Relaxed structures from a DFT study of the Σ5 (670)/(9-20)[001] asymmetric tilt grain boundary in fcc Ir

They can include metastable forms and reference structures, such as a clean host or a free molecule. Learned potentials proposed many of the starting structures, and made any amorphous part.

One form of the boundary (Ir138), relaxed in r2SCAN:
138
Lattice="3.845 0 0 -1.9225 17.7245 -0.0039 1.9225 -1.1536 29.6432" pbc="T T T"
Ir 0 16.37 0.085
Ir 0 13.664 0.28
Ir 0 10.948 0.51
Ir 0 8.233 0.722
Ir 0 5.522 0.974
Ir 0 2.813 1.154
Ir 3.845 0.109 1.359
Ir 1.922 15.12 1.563
Ir 1.922 12.414 1.728
Ir 1.922 9.695 1.978
Ir 1.922 6.981 2.198
Ir 1.922 4.271 2.427
Ir 1.922 1.565 2.635
Ir 0 16.582 2.784
Ir 0 13.862 2.999
Ir 0 11.153 3.204
Ir 0 8.421 3.414
Ir 0 5.728 3.694
Ir 0 3.034 3.865
Ir 3.845 0.327 4.084
Ir 1.922 15.327 4.259
Ir 1.922 12.598 4.426
Ir 1.922 9.894 4.68
Ir 1.922 7.156 4.932
Ir 1.922 4.5 5.167
Ir 1.922 1.788 5.359
Ir 0 16.778 5.487
Ir 0 14.065 5.711
Ir 0 11.34 5.943
Ir 0 8.744 6.003
Ir 0 5.878 6.431
Ir 3.845 3.201 6.545
Ir 3.845 0.537 6.813
Ir 1.922 12.892 7.029
Ir 1.922 15.485 6.984
Ir 1.922 10.004 7.449
Ir 1.922 1.996 8.122
Ir 0 17.067 8.065
Ir 0 7.772 8.218
Ir 1.922 5.911 8.459
Ir 0 14.158 8.488
Ir 3.845 3.953 8.934
Ir 1.922 11.953 9.258
Ir 0 10.114 9.478
Ir 3.845 0.426 9.585
Ir 1.922 8.187 9.94
Ir 0 16.098 10.297
Ir 0 6.238 10.351
Ir 1.922 14.268 10.522
Ir 1.922 4.405 10.703
Ir 0 12.363 11.001
Ir 3.845 2.546 11.163
Ir 1.922 10.433 11.42
Ir 1.922 0.698 11.522
Ir 0 8.59 11.794
Ir 1.922 16.523 12.031
Ir 1.922 6.704 12.214
Ir 0 14.615 12.484
Ir 3.845 4.826 12.629
Ir 1.922 12.766 12.844
Ir 1.922 2.958 12.99
Ir 0 10.886 13.272
Ir 3.845 1.076 13.463
Ir 1.922 8.992 13.697
Ir 0 16.947 13.845
Ir 3.845 7.138 14.081
Ir 1.922 15.063 14.322
Ir 1.922 5.254 14.507
Ir 0 13.184 14.786
Ir 3.845 3.38 14.857
Ir 1.922 11.31 15.136
Ir 1.922 1.502 15.321
Ir 0 9.427 15.562
Ir 3.845 -0.383 15.798
Ir 1.922 7.572 15.946
Ir 0 15.488 16.18
Ir 3.845 5.678 16.371
Ir 1.922 13.606 16.653
Ir 1.922 3.799 16.799
Ir 0 11.739 17.014
Ir 3.845 1.949 17.159
Ir 1.922 9.861 17.429
Ir 1.922 0.042 17.612
Ir 3.845 7.974 17.849
Ir 1.922 15.867 18.121
Ir 1.922 6.131 18.223
Ir 0 14.019 18.48
Ir 3.845 4.201 18.642
Ir 1.922 12.159 18.94
Ir 1.922 2.296 19.121
Ir 3.845 0.466 19.346
Ir 3.845 10.326 19.292
Ir 1.922 8.377 19.703
Ir 0 16.139 20.058
Ir 3.845 6.451 20.165
Ir 1.922 4.611 20.385
Ir 0 12.611 20.709
Ir 3.845 2.407 21.155
Ir 1.922 10.653 21.184
Ir 3.845 8.792 21.425
Ir 1.922 14.568 21.521
Ir 3.845 -0.503 21.578
Ir 1.922 6.56 22.194
Ir 1.922 3.673 22.614
Ir 1.922 1.079 22.659
Ir 0 16.028 22.83
Ir 0 13.363 23.098
Ir 3.845 10.687 23.212
Ir 3.845 7.821 23.64
Ir 3.845 5.225 23.7
Ir 3.845 2.5 23.932
Ir 3.845 -0.214 24.156
Ir 1.922 14.776 24.284
Ir 1.922 12.065 24.476
Ir 1.922 9.408 24.711
Ir 1.922 6.671 24.963
Ir 1.922 3.966 25.217
Ir 1.922 1.237 25.384
Ir 0 16.238 25.559
Ir 3.845 13.531 25.778
Ir 3.845 10.836 25.949
Ir 3.845 8.144 26.229
Ir 3.845 5.412 26.439
Ir 3.845 2.702 26.644
Ir 3.845 -0.017 26.859
Ir 1.922 14.999 27.008
Ir 1.922 12.294 27.216
Ir 1.922 9.583 27.445
Ir 1.922 6.87 27.665
Ir 1.922 4.15 27.915
Ir 1.922 1.444 28.08
Ir 0 16.456 28.284
Ir 3.845 13.751 28.489
Ir 3.845 11.042 28.669
Ir 3.845 8.332 28.921
Ir 3.845 5.617 29.133
Ir 3.845 2.9 29.363
Ir 3.845 0.194 29.558

One form of the boundary (Ir138), relaxed in r2SCAN:
138
Lattice="3.845 0 0 -1.9225 17.7245 -0.0071 0 -4.7177 29.6131" pbc="T T T"
Ir 1.922 16.371 0.137
Ir 1.922 13.658 0.298
Ir 1.922 10.944 0.531
Ir 1.922 8.24 0.758
Ir 1.922 5.536 0.889
Ir 1.922 2.81 1.116
Ir 1.922 0.098 1.342
Ir 0 15.118 1.577
Ir 0 12.41 1.795
Ir 0 9.7 1.957
Ir 0 6.983 2.184
Ir 0 4.27 2.379
Ir 0 1.533 2.562
Ir 1.922 16.553 2.884
Ir 1.922 13.874 3.013
Ir 1.922 11.167 3.24
Ir 1.922 8.457 3.464
Ir 1.922 5.717 3.595
Ir 1.922 3.003 3.822
Ir 1.922 0.274 4.074
Ir 0 15.318 4.342
Ir 0 12.655 4.498
Ir 0 9.919 4.689
Ir 0 7.189 4.898
Ir 0 1.856 5.148
Ir 0 4.448 5.099
Ir 1.922 16.736 5.598
Ir 1.922 14.004 5.729
Ir 1.922 11.39 5.91
Ir 1.922 5.991 6.184
Ir 1.922 8.614 6.222
Ir 1.922 3.101 6.611
Ir 0 10.33 7.213
Ir 0 0.926 7.38
Ir 1.922 -0.908 7.592
Ir 0 7.159 7.679
Ir 1.922 14.894 8.005
Ir 0 12.911 8.342
Ir 1.922 5.051 8.419
Ir 0 3.233 8.644
Ir 1.922 11.063 8.82
Ir 1.922 1.3 9.112
Ir 0 9.169 9.406
Ir 0 -0.619 9.515
Ir 1.922 7.353 9.68
Ir 0 15.252 9.824
Ir 0 5.455 10.165
Ir 1.922 13.37 10.202
Ir 1.922 3.538 10.587
Ir 0 11.511 10.706
Ir 0 1.701 10.97
Ir 1.922 9.628 11.165
Ir 1.922 -0.186 11.368
Ir 0 7.727 11.615
Ir 1.922 15.64 11.773
Ir 1.922 5.875 11.999
Ir 0 13.803 12.135
Ir 0 3.982 12.427
Ir 1.922 11.939 12.595
Ir 1.922 2.092 12.874
Ir 0 10.06 13.007
Ir 0 0.237 13.241
Ir 1.922 8.176 13.446
Ir 1.922 -1.639 13.648
Ir 0 6.279 13.898
Ir 1.922 14.213 14.067
Ir 1.922 4.411 14.283
Ir 0 12.354 14.459
Ir 0 2.524 14.711
Ir 1.922 10.471 14.9
Ir 1.922 0.641 15.152
Ir 0 8.584 15.328
Ir 0 -1.218 15.544
Ir 1.922 6.716 15.713
Ir 0 14.634 15.963
Ir 0 4.819 16.165
Ir 1.922 12.758 16.371
Ir 1.922 2.935 16.604
Ir 0 10.903 16.738
Ir 0 1.056 17.017
Ir 1.922 9.012 17.185
Ir 1.922 -0.808 17.476
Ir 0 7.12 17.612
Ir 0 -2.645 17.838
Ir 1.922 5.267 17.996
Ir 0 13.181 18.244
Ir 0 3.367 18.446
Ir 1.922 11.293 18.642
Ir 1.922 1.484 18.906
Ir 0 9.457 19.024
Ir 0 -0.375 19.409
Ir 1.922 7.54 19.446
Ir 1.922 -2.257 19.787
Ir 0 5.642 19.932
Ir 1.922 13.614 20.096
Ir 1.922 3.826 20.206
Ir 0 11.695 20.499
Ir 0 1.932 20.791
Ir 1.922 9.762 20.968
Ir 0 7.944 21.192
Ir 1.922 0.083 21.269
Ir 0 -1.899 21.606
Ir 1.922 5.836 21.932
Ir 0 13.903 22.019
Ir 1.922 12.069 22.231
Ir 1.922 2.664 22.398
Ir 0 9.894 23
Ir 0 4.381 23.389
Ir 0 7.004 23.428
Ir 0 1.605 23.701
Ir 0 -1.01 23.882
Ir 0 -3.741 24.013
Ir 1.922 8.546 24.513
Ir 1.922 11.139 24.464
Ir 1.922 5.806 24.713
Ir 1.922 3.076 24.922
Ir 1.922 0.34 25.113
Ir 1.922 -2.323 25.269
Ir 0 12.721 25.537
Ir 0 9.992 25.789
Ir 0 7.278 26.016
Ir 0 4.538 26.147
Ir 0 1.828 26.371
Ir 0 -0.879 26.598
Ir 0 -3.558 26.727
Ir 1.922 11.462 27.049
Ir 1.922 8.725 27.232
Ir 1.922 6.012 27.427
Ir 1.922 3.295 27.655
Ir 1.922 0.585 27.817
Ir 1.922 -2.123 28.035
Ir 0 12.897 28.269
Ir 0 10.185 28.495
Ir 0 7.459 28.722
Ir 0 4.755 28.853
Ir 0 2.051 29.08
Ir 0 -0.663 29.313
Ir 0 -3.376 29.474

One form of the boundary (Ir142), relaxed in r2SCAN:
142
Lattice="3.845 0 0 -1.9225 17.7245 -0.0045 0 4.2057 30.3745" pbc="T T T"
Ir 0.961 7.505 0.134
Ir 0.961 4.79 0.368
Ir 0.961 2.083 0.542
Ir -0.961 17.103 0.73
Ir -0.961 14.397 0.894
Ir -0.961 11.673 1.111
Ir 2.884 8.962 1.356
Ir 2.884 6.257 1.57
Ir 2.884 3.533 1.83
Ir 2.884 0.838 1.993
Ir 0.961 15.858 2.148
Ir 0.961 13.142 2.335
Ir 0.961 10.424 2.544
Ir 0.961 7.703 2.833
Ir 0.961 4.995 3.077
Ir 0.961 2.266 3.252
Ir -0.961 17.323 3.472
Ir -0.961 14.613 3.592
Ir -0.961 11.853 3.796
Ir 2.884 9.154 4.062
Ir 2.884 6.453 4.272
Ir 2.884 3.767 4.545
Ir 2.884 1.042 4.801
Ir 0.961 16.04 4.827
Ir 0.961 13.306 5.004
Ir 0.961 10.617 5.249
Ir 0.961 7.954 5.538
Ir 0.961 5.25 5.847
Ir 0.961 2.587 5.892
Ir -0.961 14.753 6.257
Ir -0.961 12.087 6.475
Ir -0.961 17.797 6.66
Ir 2.884 9.421 6.837
Ir 2.884 6.787 6.907
Ir 0.961 16.127 7.398
Ir 2.884 4.262 7.648
Ir 0.961 13.426 7.631
Ir 0.961 10.874 7.923
Ir 0.961 2.492 8.33
Ir 0.961 8.338 8.591
Ir 0.961 18.355 8.624
Ir -0.961 16.499 9.12
Ir 2.884 6.64 9.351
Ir -0.961 12.691 9.525
Ir 0.961 4.76 9.59
Ir 0.961 14.692 9.679
Ir 2.884 2.925 10.065
Ir 0.961 10.869 10.357
Ir -0.961 18.77 10.537
Ir 2.884 8.95 10.593
Ir 0.961 16.947 11.001
Ir 0.961 7.088 11.06
Ir -0.961 15.048 11.39
Ir 2.884 5.206 11.537
Ir 0.961 13.114 11.742
Ir 0.961 3.34 11.942
Ir -0.961 11.262 12.119
Ir 0.961 19.218 12.403
Ir 0.961 9.393 12.536
Ir -0.961 17.314 12.857
Ir 2.884 7.525 12.951
Ir 0.961 15.434 13.232
Ir 0.961 5.651 13.383
Ir -0.961 13.548 13.637
Ir 2.884 3.779 13.843
Ir 0.961 11.678 14.04
Ir -0.961 19.622 14.242
Ir 2.884 9.818 14.419
Ir 0.961 17.735 14.692
Ir 0.961 7.958 14.879
Ir -0.961 15.834 15.141
Ir 2.884 6.089 15.234
Ir 0.961 13.964 15.496
Ir 0.961 4.188 15.684
Ir -0.961 12.105 15.957
Ir 2.884 2.301 16.134
Ir 0.961 10.245 16.336
Ir -0.961 18.144 16.533
Ir 2.884 8.375 16.739
Ir 0.961 16.271 16.992
Ir 0.961 6.489 17.144
Ir -0.961 14.397 17.425
Ir 2.884 4.608 17.518
Ir 0.961 12.529 17.84
Ir 0.961 2.705 17.972
Ir 2.884 10.66 18.257
Ir 0.961 18.582 18.433
Ir 0.961 8.808 18.634
Ir -0.961 16.717 18.839
Ir 2.884 6.874 18.986
Ir 0.961 14.834 19.315
Ir 0.961 4.976 19.375
Ir 2.884 3.152 19.839
Ir -0.961 12.973 19.782
Ir 0.961 11.053 20.019
Ir -0.961 18.998 20.31
Ir 0.961 7.23 20.697
Ir 0.961 17.163 20.785
Ir 2.884 9.232 20.851
Ir -0.961 15.282 21.025
Ir 2.884 5.424 21.255
Ir 0.961 3.568 21.752
Ir 0.961 13.585 21.785
Ir 0.961 19.43 22.045
Ir 0.961 11.048 22.453
Ir 0.961 8.497 22.744
Ir -0.961 17.66 22.727
Ir 0.961 5.795 22.978
Ir -0.961 12.502 23.539
Ir -0.961 15.136 23.469
Ir 2.884 4.125 23.716
Ir 2.884 9.836 23.901
Ir 2.884 7.17 24.119
Ir 0.961 16.672 24.529
Ir 0.961 19.335 24.484
Ir 0.961 13.969 24.837
Ir 0.961 11.305 25.126
Ir 0.961 8.616 25.371
Ir 0.961 5.883 25.549
Ir -0.961 20.88 25.574
Ir -0.961 18.156 25.83
Ir -0.961 15.47 26.104
Ir -0.961 12.769 26.314
Ir 2.884 10.069 26.58
Ir 2.884 7.31 26.783
Ir 2.884 4.6 26.903
Ir 0.961 19.657 27.123
Ir 0.961 16.927 27.299
Ir 0.961 14.219 27.543
Ir 0.961 11.498 27.831
Ir 0.961 8.78 28.04
Ir 0.961 6.065 28.228
Ir -0.961 21.084 28.382
Ir -0.961 18.389 28.545
Ir -0.961 15.666 28.806
Ir -0.961 12.96 29.019
Ir 2.884 10.249 29.264
Ir 2.884 7.526 29.482
Ir 2.884 4.82 29.645
Ir 0.961 19.839 29.834
Ir 0.961 17.132 30.008
Ir 0.961 14.418 30.242
